Relaxed structures: amorphous Sb32Ge6Se50Te12

A learned potential made each cell by melting and quenching, and DFT then relaxed it at 0 K.

A cell of the glass, with its volume free (6 Ge, 32 Sb, 50 Se and 12 Te atoms), relaxed in r2SCAN+rVV10:
100
Lattice="14.7356 0 0 0 14.7356 0 0 0 14.7356" pbc="T T T"
Sb 3.714 3.025 0.09
Se 4.93 0.756 0.185
Te 12.994 7.82 0.182
Se 1.167 9.867 0.308
Ge 14.007 11.241 0.448
Se 6.909 3.966 0.682
Te 8.966 7.329 0.864
Se 11.806 0.301 1.081
Sb 13.104 2.946 1.131
Se 10.549 3.81 1.298
Se 3.669 6.889 1.352
Te 14.421 5.487 1.511
Sb 7.172 10.126 1.683
Se 8.234 0.292 1.874
Sb 11.102 12.584 2.148
Sb 6.188 1.882 2.19
Se 5.778 12.144 2.405
Se 2.392 12.893 2.433
Sb 5.781 6.344 2.795
Se 13.552 11.828 2.767
Sb 10.377 5.864 2.859
Sb 0.232 14.279 2.988
Sb 10.812 1.371 3.252
Te 9.708 10.099 3.448
Sb 2.901 10.502 3.449
Sb 2.323 4.312 3.539
Se 13.286 2.48 3.673
Se 2.354 1.711 3.786
Te 0.549 8.911 3.984
Sb 7.57 13.518 3.954
Se 8.393 4.661 4.115
Se 5.88 8.574 4.261
Se 4.78 4.604 4.484
Se 10.955 13.706 4.473
Se 5.203 14.557 4.521
Se 0.178 13.887 5.528
Se 1.026 4.888 5.747
Se 8.481 0.794 5.838
Sb 5.683 11.193 5.923
Se 3.123 11.254 5.946
Sb 0.598 1.74 5.982
Se 11.345 4.142 6.196
Te 9.254 10.685 6.15
Ge 9.15 5.077 6.361
Sb 12.157 10.875 6.539
Sb 0.502 7.965 6.606
Sb 6.061 1.024 6.666
Sb 6.32 7.307 6.7
Se 8.983 7.353 6.855
Se 2.972 7.725 7.306
Se 2.831 1.552 7.397
Sb 3.203 5.122 7.488
Se 7.823 3.826 7.872
Se 6.233 9.589 7.943
Se 0.464 10.322 7.934
Sb 8.881 13.361 7.939
Se 12.08 13.068 7.974
Te 6.003 13.148 8.11
Se 11.707 8.959 8.246
Se 13.519 1.863 8.347
Sb 9.963 2.331 8.28
Sb 12.925 4.368 8.438
Se 0.628 13.606 9.17
Se 5.389 6.204 9.369
Se 1.567 4.682 9.479
Ge 13.633 9.506 9.517
Ge 2.285 2.39 9.561
Se 8.158 0.831 9.708
Se 9.165 11.542 9.942
Se 10.866 4.075 10.01
Ge 11.409 12.289 10.136
Sb 2.849 12.734 10.171
Sb 4.36 8.39 10.269
Se 4.557 2.361 10.408
Se 14.588 7.677 10.688
Sb 0.528 0.812 10.89
Se 13.034 10.995 11.225
Se 6.653 8.908 11.536
Se 11.542 14.253 11.466
Se 10.728 7.669 11.683
Se 2.155 10.77 11.684
Sb 9.039 14.465 11.972
Se 7.771 5.443 12.061
Se 2.709 14.511 12.086
Te 4.131 4.179 12.153
Te 13.317 4.453 12.306
Ge 12.928 7.078 12.322
Se 3.179 7.361 12.484
Sb 6.098 11.165 12.697
Sb 7.199 3.072 12.969
Te 9.822 2.065 13.307
Sb 9.973 5.795 13.368
Sb 0.954 4.887 13.758
Sb 5.237 7.436 13.985
Sb 2.267 12.101 13.991
Se 14.616 13.192 14.005
Te 8.527 11.289 14.089
Te 1.123 2.071 14.174
Se 11.953 10.273 14.529
Se 4.808 9.987 14.666

A cell of the glass, with its volume free (6 Ge, 32 Sb, 50 Se and 12 Te atoms), relaxed in r2SCAN+rVV10:
100
Lattice="14.6364 0 0 0 14.6364 0 0 0 14.6364" pbc="T T T"
Se 12.344 6.427 0.034
Se 3.941 10.742 0.011
Se 4.957 6.66 0.308
Sb 7.523 7.477 0.438
Se 1.637 7.672 0.351
Sb 1.37 10.312 0.632
Se 9.829 9.554 0.794
Te 7.909 13.305 0.944
Sb 10.695 13.18 1
Se 2.917 1.642 1.568
Se 14.605 3.998 1.58
Se 0.422 13.305 1.666
Sb 2.568 4.216 1.761
Se 6.431 9.394 1.9
Se 4.772 13.485 2.141
Se 13.302 9.682 2.224
Se 11.006 0.745 2.385
Sb 13.849 7.044 2.369
Se 8.005 6.223 2.703
Te 6.643 2.755 2.756
Ge 4.681 1.104 3.031
Se 2.411 10.364 3.083
Sb 2.449 13.022 3.313
Sb 7.647 12.121 3.504
Sb 10.535 9.267 3.614
Se 13.825 12.803 3.633
Se 10.273 11.964 3.698
Se 11.659 6.375 3.75
Ge 6.814 7.98 3.771
Sb 14.317 3.817 4.236
Sb 14.489 10.227 4.488
Se 14.49 1.272 4.606
Se 2.206 4.005 4.612
Sb 11.977 0.509 4.843
Se 4.728 7.501 4.825
Se 10.781 2.831 4.854
Se 0.551 7.467 4.894
Se 7.891 14.194 5.117
Sb 5.194 4.944 5.202
Te 8.282 9.13 5.543
Te 4.089 1.314 5.614
Se 7.789 4.984 5.674
Se 12.065 9.679 5.893
Sb 12.836 7.137 6.01
Se 4.708 12.062 6.212
Ge 5.842 14.13 6.318
Sb 1.977 13.02 6.701
Sb 11.511 3.853 7.14
Te 1.915 10.161 7.271
Se 13.844 13.1 7.347
Te 0.531 4.431 7.484
Se 4.573 4.674 7.734
Se 9.947 7.298 7.782
Sb 9.967 12.14 7.762
Sb 0.319 1.579 7.911
Se 12.337 1.542 7.988
Sb 2.925 6.626 8.147
Sb 7.96 5.527 8.169
Se 9.396 3.383 8.636
Se 6.652 14.403 8.552
Te 7.596 11.024 8.87
Te 5.187 8.232 9.041
Se 11.605 10.554 9.129
Sb 3.944 11.001 9.146
Sb 6.171 2.203 9.309
Se 2.236 13.392 9.318
Te 13.829 7.696 9.428
Sb 0.099 11.75 9.361
Se 10.21 13.928 9.659
Te 11.356 6.539 9.863
Sb 14.41 4.91 10.157
Se 3.797 1.839 10.288
Se 0.464 1.961 10.531
Te 2.463 5.655 10.748
Ge 11.358 12.219 10.822
Sb 8.798 9.481 10.861
Se 2.476 10.244 11.29
Sb 12.773 1.035 11.51
Te 7.779 1.525 11.576
Se 5.898 5.402 11.604
Se 13.485 12.933 11.645
Se 5.426 12.893 11.742
Sb 8.985 4.1 11.875
Sb 4.807 7.828 11.937
Se 11.541 3.645 12.171
Sb 4.355 0.557 12.494
Se 6.752 9.545 12.518
Se 9.965 11.272 12.504
Ge 3.467 11.931 12.679
Se 2.118 13.875 12.981
Se 13.367 9.629 13.066
Sb 14.428 7.231 13.186
Se 10.404 0.391 13.527
Sb 11.041 8.494 13.488
Se 2.646 4.042 13.586
Ge 4.96 4.626 13.705
Se 13.971 1.484 13.772
Se 8.638 4.128 14.501
Sb 11.672 2.409 14.607
Sb 6.56 2.554 14.572

A cell of the glass, with its volume free (6 Ge, 32 Sb, 50 Se and 12 Te atoms), relaxed in r2SCAN+rVV10:
100
Lattice="14.7426 0 0 0 14.7426 0 0 0 14.7426" pbc="T T T"
Sb 0.277 12.275 0.027
Sb 14.668 2.527 0.102
Se 2.644 2.686 0.136
Se 7.411 12.662 0.137
Se 2.811 13.031 0.241
Se 11.576 2.207 0.528
Sb 10.219 8.013 0.51
Se 10.94 13.482 0.797
Se 5.509 5.264 0.92
Ge 7.842 4.695 1.014
Ge 2.704 8.238 1.46
Sb 11.981 4.776 1.596
Ge 11.363 11.3 1.629
Se 5.417 0.208 1.722
Se 14.615 4.591 1.674
Se 14.547 0.571 1.819
Te 4.44 10.16 1.915
Se 12.369 7.622 1.961
Se 9.395 10.039 1.99
Se 0.717 9.431 2.058
Sb 2.497 0.175 2.225
Se 8.992 6.384 2.19
Se 8.222 2.805 2.376
Ge 5.299 6.491 2.958
Sb 5.686 2.434 3.103
Se 6.218 8.68 3.053
Se 2.932 6.589 3.241
Sb 8.006 14.197 3.431
Te 12.832 11.564 3.731
Se 2.163 12.76 3.778
Sb 12.082 14.325 3.813
Se 6.881 11.891 3.928
Se 11.828 2.927 4.196
Sb 14.531 2.655 4.455
Se 6.207 5.323 4.793
Te 2.918 1.997 4.882
Se 6.669 1.006 5.098
Se 10.864 6.4 5.139
Sb 13.599 8.004 5.233
Sb 3.144 9.294 5.298
Sb 5.141 13.183 5.498
Te 9.9 14.178 5.636
Te 13.871 0.26 5.894
Sb 3.94 5.434 6.194
Se 0.723 9.634 6.257
Sb 1.446 12.984 6.261
Se 8.796 3.451 6.393
Sb 11.427 4.213 6.498
Sb 8.897 11.231 6.5
Te 0.56 6.356 6.844
Se 8.252 8.6 6.934
Se 3.687 11.288 6.914
Ge 10.404 7.698 7.123
Se 4.339 7.828 7.147
Te 3.08 0.462 7.162
Te 14.622 3.694 7.171
Se 12.252 9.174 7.163
Te 6.894 12.808 7.726
Se 5.242 3.864 7.849
Se 12.106 12.814 8.052
Sb 8.962 1.612 8.236
Sb 7.896 5.363 8.341
Se 11.463 2.084 8.763
Se 10.45 6.069 8.893
Sb 9.866 12.045 9.16
Se 0.309 11.298 9.445
Se 14.636 0.481 9.477
Sb 1.94 8.367 9.59
Sb 12.154 14.553 9.916
Se 8.137 3.406 10.098
Te 10.703 9.575 10.135
Se 2.981 6.061 10.184
Se 6.764 7.456 10.154
Sb 5.12 2.742 10.36
Ge 0.695 13.312 10.658
Se 2.437 2.364 10.813
Se 3.019 13.314 10.781
Se 14.506 7.824 11.023
Se 3.784 9.659 10.996
Se 7.494 11.061 11.359
Sb 13.758 10.245 11.453
Sb 8.383 8.646 11.848
Sb 4.669 7.368 11.896
Te 5.697 0.125 12.146
Se 9.295 0.095 12.401
Se 5.064 4.268 12.519
Sb 2.438 4.295 12.69
Se 14.277 13.789 12.72
Sb 2.894 0.357 12.759
Sb 11.036 3.306 13.025
Se 1.096 10.355 13.234
Sb 5.633 11.037 13.226
Te 8.298 4.088 13.285
Sb 9.612 12.503 13.413
Se 12.043 5.581 13.763
Se 6.403 8.722 13.938
Se 2.396 7.129 14.189
Sb 7.387 0.594 14.374
Se 12.393 10.36 14.403
Sb 14.261 8.374 14.733

A cell of the glass, with its volume free (6 Ge, 32 Sb, 50 Se and 12 Te atoms), relaxed in r2SCAN+rVV10:
100
Lattice="14.5661 0 0 0 14.5661 0 0 0 14.5661" pbc="T T T"
Te 5.999 2.259 0.096
Sb 4.564 4.737 0.097
Se 10.347 6.857 0.058
Se 6.544 7.668 0.326
Se 12.23 9.908 0.391
Sb 13.135 13.245 0.598
Sb 10.288 4.258 0.853
Te 9.576 1.221 0.993
Se 1.759 7.558 0.976
Ge 4.067 12.444 1.043
Sb 8.414 9.394 1.103
Se 4.05 10.172 1.497
Se 2.045 13.458 1.759
Sb 0.724 9.747 1.919
Se 5.997 13.526 1.859
Te 12.077 0.871 2.116
Se 13.801 4.694 2.212
Sb 4.631 1.181 2.353
Se 3.556 4.186 2.735
Se 9.993 12.185 2.659
Te 7.843 5.302 2.901
Sb 0.895 6.353 3.222
Se 13.592 8.27 3.32
Se 7.076 9.807 3.358
Te 0.684 1.49 3.606
Sb 8.403 0.362 3.681
Sb 12.166 11.525 4.115
Se 6.347 1.907 4.173
Se 4.313 7.411 4.256
Te 2.299 10.204 4.289
Sb 1.472 13.091 4.348
Sb 5.337 4.986 4.385
Ge 8.781 11.066 4.381
Sb 13.349 3.475 4.576
Ge 9.058 4.193 4.946
Se 9.998 1.98 4.987
Se 3.711 14.07 5.217
Se 10.58 9.762 5.319
Sb 2.655 1.949 5.607
Se 10.906 5.511 5.591
Se 0.65 4.795 5.848
Se 12.426 13.206 5.957
Se 7.695 7.628 6.071
Te 7.807 12.794 6.062
Sb 0.131 9.86 6.157
Ge 5.341 8.04 6.294
Se 7.616 3.837 6.867
Se 4.97 10.319 6.946
Se 12.824 2.231 7.38
Se 1.23 11.873 7.446
Se 5.185 1.493 7.589
Se 1.609 8.225 7.607
Se 1.322 1.08 7.678
Sb 10.459 11.879 7.672
Ge 7.264 6.02 7.78
Sb 10.98 4.039 7.977
Se 4.918 6.425 8.022
Ge 2.86 10.218 8.088
Sb 0.076 3.83 8.387
Se 8.683 9.825 8.56
Sb 3.515 14.387 8.63
Sb 7.814 0.046 8.851
Se 12.778 5.615 8.991
Se 12.421 10.466 9.051
Sb 10.81 8.498 9.523
Se 8.608 5.926 9.72
Sb 5.37 3.126 9.788
Se 9.943 13.474 9.812
Se 5.984 13.007 9.93
Te 2.185 5.568 10.14
Se 13.45 13.73 10.222
Se 3.186 10.697 10.35
Se 10.788 2.41 10.426
Se 7.452 1.923 10.779
Se 0.111 2.518 10.963
Se 6.247 8.783 11.004
Sb 0.919 9.242 10.966
Sb 8.051 10.719 11.009
Te 3.514 1.34 11.185
Sb 1.019 13.308 11.612
Sb 12.63 1.045 11.932
Sb 10.827 4.563 11.87
Se 13.088 7.795 11.931
Se 5.425 5.181 11.992
Se 9.916 9.117 12.01
Sb 7.54 6.702 12.21
Sb 0.504 4.829 12.288
Te 2.598 7.391 12.329
Sb 5.751 14.406 12.261
Sb 12.257 10.599 12.426
Se 0.547 11.025 12.923
Se 3.925 12.581 13.184
Se 8.697 3.96 13.344
Te 10.944 13.082 13.476
Sb 5.161 9.646 13.598
Se 0.249 0.179 13.701
Se 12.389 3.659 13.797
Te 2.214 3.345 14.025
Se 7.28 11.18 14.048
Sb 12.86 7.382 14.551

A cell of the glass, with its volume free (6 Ge, 32 Sb, 50 Se and 12 Te atoms), relaxed in r2SCAN+rVV10:
100
Lattice="14.5721 0 0 0 14.5721 0 0 0 14.5721" pbc="T T T"
Se 11.42 0.329 0.065
Sb 14.231 13.268 0.195
Se 12.561 11.341 0.94
Te 4.674 5.528 1.074
Sb 0.755 8.6 1.313
Te 2.057 11.825 1.3
Ge 6.066 12.401 1.384
Sb 7.172 7.596 1.509
Se 9.507 9.038 1.451
Se 8.337 1.971 1.561
Te 14.242 6.08 1.595
Te 8.667 12.708 1.696
Se 8.624 5.438 1.825
Se 5.236 0.023 1.89
Sb 10.936 6.806 2.069
Se 13.874 0.29 2.209
Ge 1.61 0.87 2.161
Se 1.8 3.205 2.734
Te 3.273 7.991 2.742
Se 5.78 10.571 2.756
Sb 4.477 3.567 3.267
Sb 3.32 13.8 3.452
Sb 8.081 0.482 3.638
Se 14.311 9.341 3.581
Se 11.152 4.061 3.709
Ge 1.391 11.087 3.749
Se 10.662 0.513 4.228
Sb 9.008 9.585 4.212
Se 11.702 11.433 4.545
Se 7.263 3.173 4.593
Te 6.799 7.81 4.608
Sb 9.005 5.335 4.711
Sb 1.863 6.397 4.683
Se 10.766 7.705 4.749
Se 0.488 12.952 4.879
Sb 3.635 10.059 4.959
Se 14.014 1.836 5.053
Se 4.187 5.259 5.213
Se 3.836 0.994 5.384
Sb 10.375 13.187 5.961
Sb 11.909 3.032 6.069
Se 6.61 12.761 6.074
Se 1.976 8.42 6.39
Sb 13.547 11.359 6.398
Se 13.039 5.287 6.718
Ge 4.594 13.798 6.797
Se 9.178 10.277 7.081
Sb 0.678 1.191 7.24
Sb 7.111 3.392 7.277
Se 8.282 1.117 7.417
Se 9.346 4.726 7.399
Te 3.127 11.812 7.525
Se 1.935 3.449 7.582
Se 12.42 13.357 7.628
Se 12.581 8.602 7.696
Sb 6.632 10.664 7.739
Sb 9.833 7.867 8.029
Sb 3.824 7.464 8.574
Se 4.52 0.676 8.722
Se 13.273 1.898 8.821
Sb 14.325 4.304 8.759
Se 1.385 6.801 9.332
Te 7.23 7.311 9.348
Sb 7.532 0.573 9.87
Se 3.812 9.671 10.049
Se 7.21 11.847 9.994
Te 13.128 8.709 10.135
Sb 9.93 12.205 10.313
Sb 0.342 11.797 10.382
Se 7.357 3.153 10.463
Se 4.683 5.718 10.491
Sb 3.863 13.433 10.485
Se 10.02 0.239 10.623
Te 10.292 8.837 10.678
Se 1.403 14.197 10.765
Se 12.141 4.559 10.973
Ge 2.416 5.643 11.15
Sb 4.846 2.81 11.188
Se 1.526 3.488 11.56
Se 12.809 12.717 11.653
Sb 7.367 8.669 11.795
Sb 9.819 5.344 11.928
Ge 2.96 9.172 12.207
Se 5.07 0.4 12.318
Sb 11.926 2.066 12.629
Se 1.172 10.709 12.633
Se 9.507 11.692 12.877
Se 2.299 7.05 13.104
Sb 11.928 10.685 13.102
Sb 13.517 5.613 13.162
Se 7.425 6.649 13.308
Te 5.435 11.92 13.415
Se 9.803 3.265 13.531
Se 11.227 6.78 13.694
Se 4.726 9.468 13.816
Te 5.044 3.127 14.099
Sb 8.873 0.18 14.263
Sb 1.892 3.399 14.298
Se 2.05 0.789 14.359
Se 13.447 3.324 14.468

A cell of the glass, with its volume free (6 Ge, 32 Sb, 50 Se and 12 Te atoms), relaxed in r2SCAN+rVV10:
100
Lattice="14.6069 0 0 0 14.6069 0 0 0 14.6069" pbc="T T T"
Se 10.585 9.933 0.039
Se 14.285 10.85 0.018
Se 1.692 7.972 0.086
Se 7.574 7.452 0.16
Se 11.533 5.522 0.294
Se 7.35 11.369 0.323
Sb 4.847 12.318 0.302
Sb 8.945 13.951 0.306
Se 3.004 2.255 0.533
Ge 4.832 3.835 0.514
Ge 11.727 1.362 0.594
Se 11.656 13.624 0.783
Sb 9.493 4.01 0.961
Se 4.229 5.802 1.663
Sb 0.487 13.349 1.814
Se 6.506 2.848 1.908
Se 0.288 4.764 2.002
Se 4.703 9.377 2.079
Sb 7.296 9.449 2.183
Ge 1.764 2.938 2.451
Se 11.182 2.604 2.55
Te 8.45 0.192 3.033
Se 0.335 1.103 3.041
Sb 14.133 7.974 3.03
Se 2.521 12.277 3.018
Se 8.599 6.155 3.067
Se 13.198 10.463 3.114
Sb 6.017 13.37 3.223
Sb 6.492 4.686 3.787
Se 1.889 8.446 3.994
Sb 11.806 14.464 4.14
Se 6.527 11.176 4.438
Se 10.291 12.259 4.423
Se 10.143 8.89 4.572
Te 3.032 3.434 4.688
Sb 1.076 10.848 4.689
Se 5.46 0.346 5.211
Se 8.385 3.484 5.173
Se 12.992 7.223 5.27
Sb 2.859 0.702 5.493
Sb 9.463 6.47 5.541
Se 13.742 13.195 5.462
Sb 12.31 10.945 5.644
Sb 13.006 3.56 5.866
Sb 0.417 5.683 5.883
Se 10.696 1.009 6.207
Se 7.181 7.594 6.344
Sb 8.559 9.814 6.432
Sb 9.304 13.5 6.663
Te 2.871 11.812 6.88
Sb 4.77 9.708 7.135
Te 7.279 2.42 7.224
Se 14.382 2.024 7.422
Te 4.346 5.175 7.67
Se 14.58 9.663 7.705
Se 11.483 4.317 7.857
Se 3.44 1.366 8.011
Se 11.198 12.56 8.142
Sb 5.291 13.523 8.324
Se 10.174 8.769 8.425
Se 6.476 11.089 8.594
Te 0.507 5.844 8.704
Te 7.031 4.645 8.767
Se 0.151 13.504 9.016
Te 3.55 8.509 9.334
Sb 13.281 3.213 9.461
Sb 13.479 8.126 9.486
Sb 1.679 10.607 9.484
Ge 2.066 0.132 9.598
Se 7.273 0.068 9.614
Sb 3.151 4.219 10.039
Sb 8.594 7.518 10.123
Sb 9.794 11.31 10.079
Se 11.767 1.119 10.33
Te 9.251 3.638 10.516
Se 3.738 13.321 10.524
Te 12.469 10.949 10.926
Se 1.112 1.65 11.163
Se 4.874 2.475 11.152
Se 0.607 8.729 11.347
Sb 13.717 14.47 11.327
Sb 6.977 13.037 11.634
Se 7.743 9.5 11.674
Se 4.075 5.975 11.861
Se 10.49 7.188 11.918
Se 9.527 13.226 12.028
Se 14.348 5.65 12.498
Te 7.96 4.933 12.599
Ge 5.421 4.166 12.679
Te 3.904 10.602 12.787
Sb 1.227 11.808 12.788
Sb 12.352 4.077 12.901
Sb 12.753 9.223 13.175
Ge 9.136 8.559 13.397
Se 6.062 14.449 13.699
Se 9.81 1.885 13.824
Se 13.675 2.092 14.071
Se 1.875 13.894 14.251
Sb 1.604 5.404 14.394
Sb 4.316 7.955 14.498
